Relaxed surfaces of N2S3O5 (P21/c)

Miller indices refer to the conventional cell with roughly a = 8.2 Å, b = 10.0 Å, c = 7.8 Å, beta = 112.4°. A slab's termination, or an adsorbate's site, needn't be the most stable one. Unless it was free, the lattice is the bulk crystal's, which may come from another functional.

A (11-1) slab (16 N, 40 O and 24 S atoms), relaxed in r2SCAN+rVV10:
80
Lattice="8.7141 0 0 4.8459 11.77 0 0 0 24.3363" pbc="T T F"
O 4.807 6.185 6.738
O 2.753 0.32 7.283
O 0.272 0.36 7.399
N 6.024 0.012 7.789
N 8.4 5.55 7.867
S 1.545 0.339 8.022
O 6.703 2.39 8.031
S 4.174 5.938 7.974
O 2.913 5.29 8.063
O 7.159 7.686 8.21
O 9.644 7.674 8.228
S 11.294 10.37 8.225
S 8.394 7.059 8.503
S 8.967 4.314 8.594
S 6.064 1.344 8.737
O 5.275 5.045 8.814
N 4.125 7.331 8.84
O 6.302 10.775 8.976
N 1.604 1.546 9.132
O 4.792 1.527 9.341
O 8.7 10.261 9.44
N 11.824 10.171 9.664
O 7.149 0.934 9.898
N 9.426 4.465 10.058
O 8.275 6.747 10.113
S 7.45 10.419 10.094
S 4.55 7.489 10.314
S 5.121 4.732 10.416
S 2.197 1.404 10.553
O 3.874 4.1 10.666
O 6.356 4.117 10.743
O 6.864 9.364 10.831
S 11.861 11.343 10.81
S 9.379 5.847 10.928
O 10.643 6.489 10.854
N 2.65 0.003 11.004
N 5.093 6.243 11.051
O 13.108 11.28 11.481
O 10.624 11.355 11.507
O 8.68 2.56 12.166
O 8.748 5.606 12.171
O 11.65 8.581 12.829
O 9.166 8.655 12.855
N 3.621 1.923 13.285
N 6.064 8.163 13.332
S 8.049 2.319 13.409
O 6.785 1.677 13.482
S 10.413 8.593 13.526
O 6.696 10.571 13.505
O 2.358 4.048 13.594
O 4.84 4.066 13.671
S 6.517 6.762 13.783
S 3.593 3.433 13.921
S 4.164 0.677 14.023
O 9.153 1.418 14.224
S 6.11 9.517 14.242
N 8.002 3.701 14.278
O 10.279 7.231 14.438
N 10.45 9.764 14.672
O 4.86 9.675 14.896
O 3.922 6.639 14.995
N 7.11 6.62 15.205
O 7.257 9.161 15.361
N 4.589 0.834 15.496
O 3.439 3.12 15.522
S 11.364 6.822 15.6
S 8.461 3.851 15.742
S 9.034 1.107 15.833
O 1.556 0.48 16.126
O 7.784 0.491 16.108
S 10.98 9.566 16.111
O 5.801 2.875 16.273
O 10.725 5.775 16.305
S 7.169 7.826 16.315
S 4.54 2.227 16.362
N 9.028 2.615 16.47
N 11.405 8.154 16.548
O 8.443 7.805 16.938
O 5.961 7.845 17.053
O 3.907 1.98 17.599

A (10-1) slab (16 N, 40 O and 24 S atoms), relaxed in r2SCAN+rVV10:
80
Lattice="8.7141 0 0 0 9.8034 0 0 0 28.1055" pbc="T T F"
O 6.598 1.418 6.773
O 2.626 8.771 7.27
O 0.144 8.831 7.393
N 5.885 9.071 7.804
S 5.957 0.9 7.916
S 1.423 9.19 7.887
N 1.467 1.009 8.113
O 4.7 1.386 8.369
S 6.329 8.08 8.889
O 7.063 1.128 9.122
S 2.069 1.699 9.352
O 1.375 8.631 9.437
O 8.671 3.725 9.879
O 3.785 8.514 10.071
N 6.893 8.64 10.217
O 2.322 5.65 10.325
O 4.805 5.67 10.331
N 2.551 0.82 10.523
S 2.532 8.993 10.537
S 6.944 0.431 10.594
S 3.564 5.312 10.918
N 7.994 5.825 11.021
S 8.049 4.192 11.062
O 8.2 0.715 11.192
O 5.719 0.803 11.208
N 3.574 3.707 11.248
O 6.791 3.685 11.482
O 1.976 8.529 11.752
O 0.441 3.897 12.237
S 8.391 6.763 12.18
O 3.447 5.966 12.417
S 4.154 3.093 12.545
O 5.819 6.185 13.15
O 1.858 1.283 13.347
N 0.227 6.118 13.473
N 4.623 4.059 13.648
S 4.564 5.687 13.589
S 0.29 4.508 13.76
O 6.746 8.987 13.785
O 4.264 9.098 13.752
O 7.77 4.086 14.321
S 5.512 9.41 14.345
O 1.538 4.197 14.354
S 1.238 0.786 14.517
N 1.179 8.96 14.458
N 5.575 1.217 14.633
O 3.945 6.184 14.758
O 8.697 1.283 14.955
S 1.648 7.995 15.561
O 2.355 1.064 15.689
S 6.125 1.861 15.925
O 5.362 8.799 15.869
O 3.826 3.627 16.353
O 7.725 8.587 16.624
O 6.316 5.617 16.914
O 0.084 5.705 16.897
N 2.228 8.608 16.858
S 6.467 9.094 17.044
N 6.522 0.924 17.085
S 2.238 0.41 17.187
S 7.572 5.332 17.511
S 3.27 4.092 17.569
N 3.251 5.722 17.582
O 3.48 0.748 17.781
O 0.997 0.768 17.775
N 7.623 3.738 17.889
O 2.017 3.612 18.034
O 5.846 8.627 18.227
O 4.427 3.73 18.669
S 3.733 6.601 18.754
O 7.453 6.03 18.984
S 8.187 3.178 19.216
O 1.102 6.287 19.736
N 4.335 5.91 19.993
S 4.379 4.289 20.219
S 8.559 5.801 20.189
N 8.631 4.17 20.302
O 5.658 3.929 20.712
O 3.176 3.869 20.836
O 7.919 6.32 21.333

A (001) slab (16 N, 40 O and 24 S atoms), relaxed in r2SCAN+rVV10:
80
Lattice="8.1184 0 0 0 9.8034 0 0 0 29.4327" pbc="T T F"
O 7.395 8.912 6.815
O 1.922 3.438 7.665
O 4.349 3.319 8.177
N 3.19 5.523 8.186
S 7.547 9.251 8.176
N 7.427 1.073 8.345
S 3.067 3.893 8.36
O 6.148 8.727 8.868
O 0.525 8.788 8.956
S 2.658 6.577 9.177
S 6.607 1.791 9.435
O 2.82 3.743 9.984
O 0.36 4.179 10.102
O 5.613 5.713 10.281
N 5.757 0.931 10.398
S 5.727 9.101 10.409
N 1.928 6.083 10.45
O 4.384 8.661 10.494
S 1.583 4.504 10.746
O 0.651 1.287 11.192
O 6.724 8.617 11.298
S 5.888 5.383 11.632
O 3.046 1.253 11.793
N 5.698 3.769 11.83
N 1.723 8.946 11.871
S 1.726 0.772 11.965
O 1.823 4.227 12.114
O 7.077 5.792 12.292
O 4.587 5.985 12.431
S 1.023 7.993 12.858
S 4.987 3.112 13.035
O 7.04 0.845 13.605
O 1.419 1.041 13.552
O 4.255 9.07 13.77
S 4.297 5.668 14.017
N 4.296 4.035 14.058
N 0.291 8.617 14.071
O 2.984 6.155 14.21
S 0.086 0.423 14.299
O 7.301 3.656 14.64
O 5.386 6.148 14.792
S 4.483 9.381 15.133
O 1.585 3.648 15.222
N 4.278 1.186 15.362
S 0.272 4.136 15.415
N 0.273 5.768 15.374
O 0.314 0.734 15.662
O 5.647 8.959 15.828
O 3.15 8.763 15.88
S 7.7 6.692 16.397
S 3.546 1.81 16.575
O 8.1 3.818 17.002
O 5.611 4.012 17.141
O 2.747 5.576 17.318
S 2.843 9.031 17.467
N 2.846 0.857 17.561
N 6.99 6.034 17.603
O 1.524 8.551 17.64
S 6.8 4.421 17.801
O 5.964 1.186 18.134
O 3.919 8.517 18.24
S 2.986 5.3 18.687
O 0.185 1.142 18.939
S 6.96 0.702 19.024
N 2.641 3.721 18.982
N 6.93 8.872 19.035
O 7.075 4.09 19.152
O 4.209 5.624 19.331
O 1.749 6.06 19.449
S 6.081 8.012 19.998
S 1.911 3.227 20.255
O 4.044 1.016 20.477
O 6.54 1.076 20.565
S 1.502 5.91 21.073
N 5.261 8.73 21.088
N 1.379 4.28 21.247
S 5.14 0.552 21.257
O 0.221 6.484 21.256
O 2.647 6.366 21.768
O 5.292 0.892 22.618

A (010) slab (16 N, 40 O and 24 S atoms), relaxed in r2SCAN+rVV10:
80
Lattice="8.1184 0 0 2.9169 6.9914 0 0 0 31.9346" pbc="T T F"
S 2.604 1.618 6.845
O 4.989 0.067 7.29
O 10.318 6.497 7.282
N 3.345 2.842 7.425
O 8.726 4.71 7.5
O 6.237 4.557 7.699
N 1.967 0.596 7.796
O 7.715 2.563 7.818
S 9.011 6.312 7.781
S 7.43 3.918 8.124
S 3.618 3.05 9.031
S 2.004 0.685 9.426
O 4.809 2.363 9.387
O 3.385 4.405 9.369
N 9.018 6.381 9.415
O 2.325 2.274 9.692
N 7.635 4.148 9.733
O 0.694 0.525 9.933
O 6.005 6.895 9.905
S 8.352 5.365 10.362
S 6.871 1.858 11.698
N 6.145 0.651 12.336
O 4.541 3.425 12.251
O 2.154 4.068 12.27
O 3.804 5.803 12.471
N 7.57 2.861 12.637
O 6.296 5.853 12.698
O 1.99 0.923 12.767
S 3.474 4.216 12.754
S 5.125 6.553 13.094
S 5.936 0.442 13.948
S 7.57 2.791 14.27
O 9.083 6.074 14.275
O 4.764 1.135 14.352
N 3.473 4.142 14.386
O 7.259 1.202 14.558
N 4.899 6.347 14.702
O 8.888 2.957 14.754
O 6.493 3.57 14.768
S 4.161 5.143 15.334
S 2.703 1.648 16.601
O 5.034 0.075 17.166
N 3.441 2.851 17.232
O 10.347 6.453 17.181
O 8.717 4.698 17.377
N 2.015 0.646 17.549
O 6.223 4.631 17.582
O 7.625 2.579 17.659
S 9.029 6.287 17.665
S 7.395 3.938 17.987
S 3.667 3.057 18.841
S 2.015 0.721 19.18
O 4.838 2.358 19.237
O 3.448 4.419 19.167
N 9.028 6.356 19.297
O 2.345 2.307 19.464
N 7.603 4.146 19.599
O 0.695 0.572 19.664
O 5.999 6.921 19.683
S 8.33 5.354 20.237
S 6.894 1.869 21.572
O 4.547 3.399 22.03
O 2.153 4.021 22.001
N 6.176 0.652 22.201
O 3.784 5.77 22.242
N 7.56 2.885 22.52
S 3.463 4.18 22.508
O 6.267 5.859 22.547
O 1.927 0.909 22.566
S 5.076 6.546 22.903
S 5.971 0.422 23.81
N 3.425 4.092 24.138
O 9.173 6.058 24.117
O 4.778 1.061 24.235
S 7.553 2.816 24.154
O 7.267 1.215 24.434
N 4.803 6.338 24.51
O 6.447 3.563 24.644
O 8.859 3.002 24.652
S 4.062 5.114 25.09

A (011) slab (16 N, 40 O and 24 S atoms), relaxed in r2SCAN+rVV10:
80
Lattice="8.1184 0 0 2.9169 12.041 0 0 0 27.3981" pbc="T T F"
O 7.41 3.93 6.87
O 8.832 11.168 7.721
N 8.715 8.682 7.807
S 7.545 3.347 8.152
O 6.163 2.482 8.339
S 7.903 7.496 8.364
O 8.656 2.546 8.518
S 8.965 10.091 8.623
N 7.349 4.539 9.272
O 4.393 1.389 9.548
O 10.097 9.918 9.463
O 7.61 10.182 9.553
N 7.152 7.671 9.7
S 5.725 1.801 9.769
O 1.984 6.859 10.068
O 6.735 0.89 10.186
O 4.403 6.552 10.46
S 6.522 4.394 10.568
S 7.191 9.018 10.629
N 5.73 3.089 10.782
N 1.737 0.878 10.883
S 3.105 6.845 10.941
O 5.864 9.358 10.984
S 3.934 11.579 11.095
O 8.763 2.991 11.615
O 8.212 8.886 11.606
N 3.142 8.231 11.803
S 1.729 2.129 11.928
O 3.044 2.628 12.08
O 2.857 5.711 12.102
O 8.491 5.848 12.357
N 3.198 11.348 12.438
O 7.163 11.889 12.531
S 1.566 5.789 13.122
S 2.504 8.442 13.192
O 7.044 1.212 13.302
O 5.658 7.013 13.344
O 1.424 1.392 13.364
N 5.684 4.533 13.547
S 8.209 0.453 13.594
S 7.395 11.314 13.805
N 1.802 7.234 13.851
O 6.062 10.374 14.034
O 1.828 4.754 14.054
O 8.56 10.555 14.096
S 4.982 3.324 14.207
S 5.92 5.978 14.276
O 3.24 11.919 14.867
N 4.288 0.419 14.96
O 7.114 5.918 15.041
O 4.629 6.056 15.296
O 4.442 9.139 15.318
S 5.757 9.638 15.47
N 4.344 3.536 15.595
O 7.393 2.881 15.792
O 6.841 8.776 15.783
S 3.552 0.188 16.303
O 1.622 2.409 16.414
S 4.381 4.922 16.457
N 5.749 10.888 16.515
N 9.874 8.677 16.616
S 8.413 2.748 16.769
S 9.082 7.373 16.83
O 3.083 5.214 16.938
O 8.869 10.877 17.212
O 5.502 4.908 17.33
S 9.879 9.966 17.629
N 8.452 4.095 17.698
O 7.994 1.585 17.845
O 3.093 10.378 17.85
O 5.507 1.849 17.935
N 8.255 7.228 18.126
S 6.64 1.676 18.775
O 6.949 9.221 18.88
S 7.701 4.271 19.035
O 9.442 9.285 19.059
S 8.06 8.42 19.246
N 6.89 3.085 19.591
O 6.772 0.599 19.677
O 8.194 7.836 20.528

A (20-1) slab (24 N, 60 O and 36 S atoms), relaxed in r2SCAN+rVV10:
120
Lattice="9.8034 0 0 0 14.1681 0 0 0 30.0765" pbc="T T F"
O 1.43 9.069 6.958
N 9.05 9.277 8.131
S 0.883 9.184 8.253
O 3.66 5.782 8.778
O 1.094 7.689 8.904
S 8.052 8.474 8.986
O 8.719 12.586 9.093
O 1.33 10.159 9.185
N 8.605 7.439 9.992
S 4.132 5.927 10.1
N 5.776 5.986 10.057
S 9.148 13.406 10.165
O 8.779 0.601 10.282
S 0.4 7.219 10.312
N 0.972 13.277 10.322
O 0.658 5.83 10.371
O 1.196 2.858 10.724
O 3.854 4.465 10.788
O 5.66 9.302 10.83
S 6.721 5.17 10.963
O 3.652 6.946 10.966
O 8.51 10.329 11.098
S 1.683 12.204 11.173
O 0.784 8.113 11.348
O 8.62 12.773 11.591
S 5.31 10.164 11.903
O 5.659 11.537 11.913
N 6.095 4.173 11.96
N 0.822 11.251 12.027
S 0.776 2.916 12.068
N 8.942 2.983 12.12
S 8.994 11.25 12.065
S 4.482 4.017 12.235
N 3.703 10.02 12.194
O 4.169 2.641 12.323
O 1.087 1.394 12.633
O 3.773 13.832 12.628
O 6.161 7.16 12.884
S 8.033 2.069 12.964
O 1.301 3.854 12.997
O 8.923 6.058 13.089
S 3.083 8.933 13.107
O 4.102 4.954 13.233
O 5.958 9.606 13.301
O 8.544 11.212 13.406
S 5.675 8.082 13.848
N 8.7 0.995 13.852
N 4.045 8.015 13.883
O 0.843 13.625 14.021
S 4.225 13.858 13.967
N 5.862 13.909 13.987
S 0.516 0.837 14.054
S 9.377 6.909 14.131
O 9.066 8.291 14.168
N 1.191 6.728 14.308
O 3.913 12.334 14.506
O 3.722 0.621 14.913
O 1.275 10.587 14.907
S 6.769 13.027 14.874
O 5.835 2.837 14.964
O 0.933 1.687 15.112
O 8.624 3.903 15.164
S 1.867 5.665 15.202
O 6.177 8.105 15.169
O 8.814 6.358 15.571
N 6.093 11.964 15.768
O 4.164 10.401 15.909
S 4.475 11.783 15.946
S 5.418 3.687 16.023
N 0.96 4.783 16.089
S 9.127 4.834 16.11
O 5.745 5.067 16.055
N 3.798 3.529 16.224
S 0.773 10.61 16.229
N 8.946 10.676 16.194
O 3.643 7.48 16.671
O 1.056 9.086 16.775
O 9.004 13.738 16.844
S 7.985 9.759 16.97
O 4.021 12.634 16.988
O 6.203 0.67 17.079
S 3.131 2.455 17.112
O 1.259 11.532 17.192
O 5.989 3.13 17.444
O 8.675 4.86 17.449
S 9.384 0.507 17.841
O 9.071 1.883 17.754
N 8.605 8.672 17.882
N 4.04 1.541 17.956
S 5.678 1.608 18.009
S 4.093 7.442 18.011
N 5.724 7.441 18.049
N 1.193 0.351 18.117
O 0.757 7.155 18.163
S 0.408 8.528 18.174
O 3.719 5.919 18.485
O 5.686 10.579 18.729
S 6.584 6.488 18.903
O 3.608 8.363 18.979
O 8.554 11.746 19.11
S 1.82 13.522 19.113
O 0.758 9.39 19.246
O 8.756 0.059 19.288
O 6.098 1.666 19.353
O 5.56 12.862 19.706
O 3.877 3.923 19.795
N 5.874 5.415 19.754
S 5.301 11.473 19.764
S 4.247 5.286 19.911
N 0.874 12.706 20.019
S 9.033 12.765 19.977
N 3.703 11.253 20.085
O 6.232 8.533 20.892
O 3.817 6.106 20.983
S 3.151 10.218 21.09
O 5.995 11.003 21.173
O 8.562 12.91 21.299
S 5.784 9.508 21.823
N 4.148 9.415 21.945
O 6.331 9.623 23.118

A (30-2) slab (40 N, 100 O and 60 S atoms), relaxed in r2SCAN+rVV10:
200
Lattice="9.8034 0 0 0 22.27 0 0 0 29.3799" pbc="T T F"
O 5.934 9.18 6.914
O 8.771 20.315 6.914
O 8.863 0.357 7.825
O 5.842 11.492 7.825
O 1.528 2.633 7.923
S 5.509 10.115 7.887
O 3.374 13.768 7.923
S 9.196 21.25 7.887
N 3.883 9.978 8.084
N 1.019 21.113 8.084
N 9.173 3.058 9.084
S 3.205 9.016 9.081
N 5.533 14.193 9.084
S 1.697 20.151 9.081
S 0.996 2.919 9.197
O 6.218 7.174 9.249
S 3.906 14.054 9.197
O 8.487 18.309 9.249
O 9.093 6.139 9.401
O 6.068 9.678 9.367
O 5.612 17.274 9.401
O 8.637 20.813 9.367
O 1.174 1.501 10.023
S 8.148 2.338 9.973
O 1.499 3.971 10.01
N 4.094 8.186 10.032
O 9.035 8.543 10.045
O 3.728 12.636 10.023
S 6.557 13.473 9.973
O 3.402 15.106 10.01
N 0.808 19.321 10.032
O 5.67 19.678 10.045
S 5.735 8.227 10.063
S 8.97 19.362 10.063
S 9.404 7.197 10.289
O 1.177 10.895 10.287
S 5.301 18.332 10.289
O 3.725 22.03 10.287
N 1.209 7.145 10.623
N 3.693 18.28 10.623
N 8.666 1.393 11.083
N 6.039 12.528 11.083
O 6.174 8.42 11.395
O 8.532 19.555 11.395
S 0.447 1.202 11.455
S 4.454 12.337 11.455
S 4.198 0.043 11.591
N 5.832 0.106 11.561
S 0.704 11.178 11.591
N 8.873 11.241 11.561
S 1.828 6.231 11.705
O 4.199 10.957 11.667
S 3.074 17.366 11.705
O 0.703 22.092 11.667
O 8.57 4.412 11.84
O 8.752 6.9 11.768
O 6.135 15.547 11.84
O 5.953 18.035 11.768
O 5.721 3.383 11.887
O 8.985 14.518 11.887
O 3.698 1.146 12.333
O 1.203 12.281 12.333
O 0.823 2.19 12.404
O 1 9.8 12.428
O 4.079 13.325 12.404
O 3.902 20.935 12.428
N 0.874 5.463 12.637
S 9.047 5.516 12.594
O 5.626 5.756 12.616
S 7.934 10.531 12.558
N 4.027 16.598 12.637
S 5.658 16.651 12.594
O 9.079 16.891 12.616
S 6.771 21.666 12.558
S 5.324 4.385 12.81
S 9.381 15.52 12.81
O 3.614 8.18 13.011
O 1.287 19.315 13.011
N 3.718 4.241 13.101
N 1.184 15.376 13.101
N 8.578 9.656 13.658
N 6.128 20.791 13.658
O 8.542 5.793 13.886
S 0.383 9.53 13.931
O 6.163 16.928 13.886
S 4.518 20.665 13.931
S 3.102 3.307 14.168
O 0.705 8.17 14.168
S 1.8 14.442 14.168
O 4.197 19.305 14.168
O 6.201 1.584 14.267
O 5.964 4.066 14.287
S 4.108 8.419 14.314
N 5.737 8.504 14.274
O 8.504 12.719 14.267
O 8.741 15.201 14.287
S 0.794 19.554 14.314
N 8.969 19.639 14.274
O 9.009 0.493 14.573
O 5.696 11.628 14.573
O 0.794 10.569 14.807
O 4.107 21.704 14.807
N 4.067 2.558 15.106
S 5.696 2.643 15.066
O 3.839 6.996 15.093
O 3.602 9.478 15.113
N 0.835 13.693 15.106
S 9.009 13.778 15.066
O 1.063 18.131 15.093
O 1.299 20.613 15.113
O 9.099 2.892 15.212
S 6.702 7.755 15.212
O 5.606 14.027 15.212
S 8.003 18.89 15.212
S 9.42 1.532 15.449
S 5.285 12.667 15.449
O 1.262 5.269 15.494
O 3.64 16.404 15.494
N 1.226 1.406 15.722
N 3.676 12.541 15.722
N 6.085 6.821 16.279
N 8.62 17.956 16.279
O 6.189 2.882 16.369
O 8.516 14.017 16.369
S 4.48 6.677 16.57
S 0.422 17.812 16.57
N 8.929 5.599 16.743
N 5.776 16.734 16.743
S 1.869 0.531 16.822
O 4.177 5.306 16.764
S 0.756 5.546 16.786
S 3.032 11.666 16.822
O 0.724 16.441 16.764
S 4.146 16.681 16.786
O 8.803 1.262 16.952
O 8.98 8.872 16.976
O 6.105 9.916 17.047
O 5.902 12.397 16.952
O 5.725 20.007 16.976
O 8.6 21.051 17.047
O 1.233 6.65 17.54
O 4.083 7.679 17.493
O 3.668 17.785 17.54
O 0.819 18.814 17.493
O 1.052 4.162 17.612
O 3.85 15.297 17.612
O 5.605 0.105 17.713
S 7.975 4.831 17.675
O 9.1 11.24 17.713
S 6.73 15.966 17.675
N 3.972 10.956 17.819
S 5.605 11.019 17.789
N 0.93 22.091 17.819
S 9.1 22.154 17.789
S 9.356 9.86 17.925
S 5.349 20.995 17.925
O 3.63 2.642 17.985
O 1.272 13.777 17.985
N 1.138 9.669 18.297
N 3.764 20.804 18.297
N 8.595 3.917 18.757
N 6.11 15.052 18.757
O 8.627 0.167 19.093
S 0.399 3.865 19.091
O 6.079 11.302 19.093
S 4.503 15 19.091
O 0.769 2.519 19.335
S 4.068 2.835 19.317
N 5.71 2.876 19.348
O 4.133 13.654 19.335
S 0.833 13.97 19.317
N 8.995 14.011 19.348
O 8.304 7.091 19.37
S 1.655 8.724 19.407
O 8.629 9.561 19.357
O 6.401 18.226 19.37
S 3.247 19.859 19.407
O 6.076 20.696 19.357
O 3.735 1.384 20.013
O 0.71 4.923 19.979
O 1.166 12.519 20.013
O 4.192 16.058 19.979
O 3.585 3.888 20.131
O 1.316 15.023 20.131
S 8.808 8.143 20.183
S 5.897 19.278 20.183
S 6.598 2.046 20.299
N 0.631 8.004 20.296
S 8.107 13.181 20.299
N 4.271 19.139 20.296
N 5.92 1.084 21.296
N 8.785 12.219 21.296
S 4.294 0.947 21.493
O 8.275 8.429 21.457
S 0.608 12.082 21.493
O 6.43 19.564 21.457
O 0.94 10.705 21.555
O 3.961 21.84 21.555
O 3.87 1.882 22.466
O 1.032 13.017 22.466

A (101) slab (24 N, 60 O and 36 S atoms), relaxed in r2SCAN+rVV10:
120
Lattice="9.8034 0 0 0 13.0636 0 0 0 30.4291" pbc="T T F"
O 8.73 4.023 6.918
O 8.674 6.169 8.008
S 9.101 4.595 8.154
N 0.938 4.694 8.221
O 8.723 8.527 8.501
S 1.723 5.926 8.711
O 3.319 2.19 9.012
O 5.789 7.031 9.085
N 0.939 7.201 9.095
S 9.1 7.313 9.112
O 8.623 4.089 9.395
N 5.424 1.341 10.048
S 3.8 1.531 10.169
O 5.999 9.151 10.199
S 5.419 7.623 10.313
N 3.794 7.877 10.307
O 4.169 4.714 10.357
O 8.626 6.918 10.392
O 3.233 0.32 10.641
S 6.497 2.242 10.688
O 6.103 11.511 10.661
S 3.115 9.155 10.846
O 9.071 10.039 11.234
O 1.269 4.986 11.343
N 4.011 10.328 11.295
S 5.653 10.33 11.29
O 3.668 2.534 11.47
N 6.028 3.491 11.475
S 4.458 3.969 11.531
O 5.785 7.074 11.572
O 8.775 12.164 12.322
N 8.925 4.448 12.481
O 0.865 7.724 12.506
S 9.382 10.646 12.471
N 1.194 10.933 12.535
S 0.75 4.479 12.565
O 6.12 9.932 12.572
O 8.602 1.453 12.766
O 4.167 4.451 12.831
S 7.984 5.568 12.96
O 1.219 3.258 13.106
S 1.834 12.227 13.084
O 5.612 0.369 13.212
S 9.066 0.285 13.419
N 0.896 0.321 13.481
O 3.634 8.196 13.509
N 8.622 6.819 13.611
S 0.429 7.096 13.702
O 8.971 10.102 13.719
O 1.034 5.565 13.758
S 5.319 0.858 14.511
O 5.951 2.372 14.493
N 3.713 1.155 14.607
N 5.759 7.6 14.659
S 4.129 7.655 14.725
O 4.062 10.918 14.739
O 8.556 12.952 14.683
O 0.74 7.61 14.985
O 6.169 4.668 15.179
S 6.714 8.701 15.159
S 3.089 2.406 15.27
O 3.634 6.439 15.25
O 9.064 3.497 15.444
O 5.742 0.189 15.69
S 5.675 3.452 15.704
O 1.247 11.219 15.746
N 4.044 3.507 15.77
N 6.09 9.951 15.822
O 3.853 8.735 15.936
S 4.484 10.249 15.918
O 0.832 1.005 16.71
S 9.374 4.011 16.727
O 8.77 5.542 16.671
N 1.182 4.288 16.818
O 6.17 2.911 16.92
N 8.908 10.786 16.948
S 0.737 10.821 17.01
O 4.191 10.738 17.217
O 8.585 7.849 17.323
S 7.969 11.943 17.345
S 1.82 5.539 17.469
O 5.637 6.655 17.598
O 1.201 9.654 17.663
N 8.609 0.174 17.895
O 3.684 1.175 17.857
O 8.939 3.383 17.923
S 9.053 6.628 17.864
N 0.878 6.659 17.948
S 0.421 0.461 17.958
O 1.029 12.006 18.107
O 4.018 4.033 18.857
S 5.345 7.138 18.898
N 3.776 7.616 18.954
O 6.136 8.572 18.959
S 4.15 0.777 19.139
N 5.792 0.779 19.134
O 8.535 6.121 19.086
O 0.733 1.068 19.196
S 6.689 1.952 19.583
S 3.306 8.865 19.741
O 6.57 10.787 19.788
O 3.701 12.659 19.768
O 1.177 4.189 20.037
N 6.01 3.23 20.122
S 4.384 3.484 20.116
O 5.635 6.393 20.072
O 3.805 1.955 20.23
S 6.003 9.576 20.26
N 4.379 9.766 20.381
O 1.18 7.018 21.034
S 0.704 3.794 21.317
N 8.865 3.906 21.334
O 4.014 4.076 21.344
O 6.484 8.917 21.417
S 8.08 5.181 21.719
O 1.08 2.58 21.928
N 8.865 6.413 22.209
S 0.702 6.512 22.275
O 1.129 4.938 22.421
O 1.074 7.084 23.512

A (120) slab (24 N, 60 O and 36 S atoms), relaxed in r2SCAN+rVV10:
120
Lattice="7.5755 0 0 1.3236 17.9068 0 0 0 27.5046" pbc="T T F"
O 4.257 13.354 6.77
S 1.836 6.104 7.059
O 2.034 13.986 7.437
N 3.027 5.317 7.639
N 0.46 6.021 7.747
S 3.636 14.107 7.79
O 7.244 13.983 7.892
O 3.952 15.472 8.031
S 8.428 14.515 8.453
O 8.606 15.901 8.698
O 3.56 3.179 8.776
S 2.969 4.439 9.028
O 5.456 7.488 9.002
O 2.503 8.123 8.954
S 3.161 0.236 9.141
O 6.573 4.514 9.091
O 1.372 4.099 9.156
S 7.772 5.255 9.182
N 3.739 13.278 9.204
N 5.9 17.658 9.522
N 1.196 13.675 9.823
O 3.37 5.259 10.113
S 5.556 8.363 10.113
S 2.736 8.951 10.086
O 4.306 9.435 10.073
N 3.314 17.875 10.102
O 0.465 6.171 10.233
S 2.578 13.11 10.21
O 6.68 9.202 10.318
O 2.029 10.162 10.271
O 6.009 15.356 10.459
S 6.211 16.714 10.826
O 7.462 1.936 10.865
S 6.396 12.354 11.174
O 3.117 15.683 11.253
N 2.656 8.044 11.441
O 5.217 2.539 11.495
N 5.252 7.537 11.493
S 3.426 17.047 11.505
O 7.389 17.16 11.472
O 2.844 2.551 11.839
N 4.994 12.186 11.802
S 6.815 2.639 11.901
N 7.586 11.67 11.872
O 5.023 17.177 11.869
S 3.851 7.337 12.115
O 7.125 3.994 12.201
S 4.015 2.981 12.513
O 2.794 17.768 12.544
O 4.202 4.331 12.916
O 8.173 9.546 13.027
O 3.54 10.632 13.083
S 7.502 10.773 13.234
S 4.7 11.434 13.228
O 2.239 13.614 13.22
O 6.886 14.385 13.151
N 6.872 1.769 13.288
S 7.671 6.605 13.293
O 5.916 10.335 13.282
N 1.49 6.076 13.704
N 4.283 2 13.8
S 5.678 1.47 14.212
N 6.476 6.307 14.217
O 1.18 15.648 14.223
O 4.858 12.368 14.285
S 2.397 14.548 14.277
S 7.17 15.209 14.271
O 7.786 11.597 14.354
O 3.556 15.35 14.421
O 6.499 16.436 14.478
O 1.571 3.745 14.588
S 1.758 5.094 14.992
O 4.303 8.214 14.961
O 6.224 4.081 15.304
S 1.923 0.739 15.389
S 6.533 5.436 15.603
O 2.074 8.805 15.636
N 7.087 14.312 15.633
O 2.929 5.524 15.665
N 2.103 13.796 15.702
N 0.521 0.538 16.011
O 0.556 5.536 16.01
O 7.283 8.822 16.033
S 3.67 8.935 16
N 3.117 0.032 16.063
O 3.979 10.299 16.251
S 8.277 13.628 16.331
O 5.887 6.14 16.64
S 0.885 9.269 16.679
O 1.087 10.626 17.046
O 5.068 15.82 17.234
O 7.992 16.78 17.187
O 5.308 1.905 17.271
S 4.519 12.872 17.295
O 2.403 2.817 17.392
N 3.782 8.107 17.402
O 2.791 16.548 17.431
S 4.361 17.031 17.418
S 1.54 17.619 17.392
N 5.901 12.307 17.681
N 1.196 8.324 17.982
S 5.577 2.82 18.323
O 4.401 3.976 18.348
N 3.358 12.704 18.301
O 6.775 3.561 18.414
S 2.612 7.84 18.364
O 0.317 0.588 18.503
S 2.804 3.637 18.477
O 4.593 17.859 18.55
O 2.213 4.897 18.729
O 6.066 10.081 18.806
S 6.244 11.468 19.051
O 3.145 10.51 19.474
O 7.429 11.999 19.612
S 3.461 11.875 19.715
N 5.313 2.054 19.758
N 2.746 2.758 19.865
O 5.063 11.996 20.068
S 3.937 1.972 20.445
O 2.839 12.628 20.734
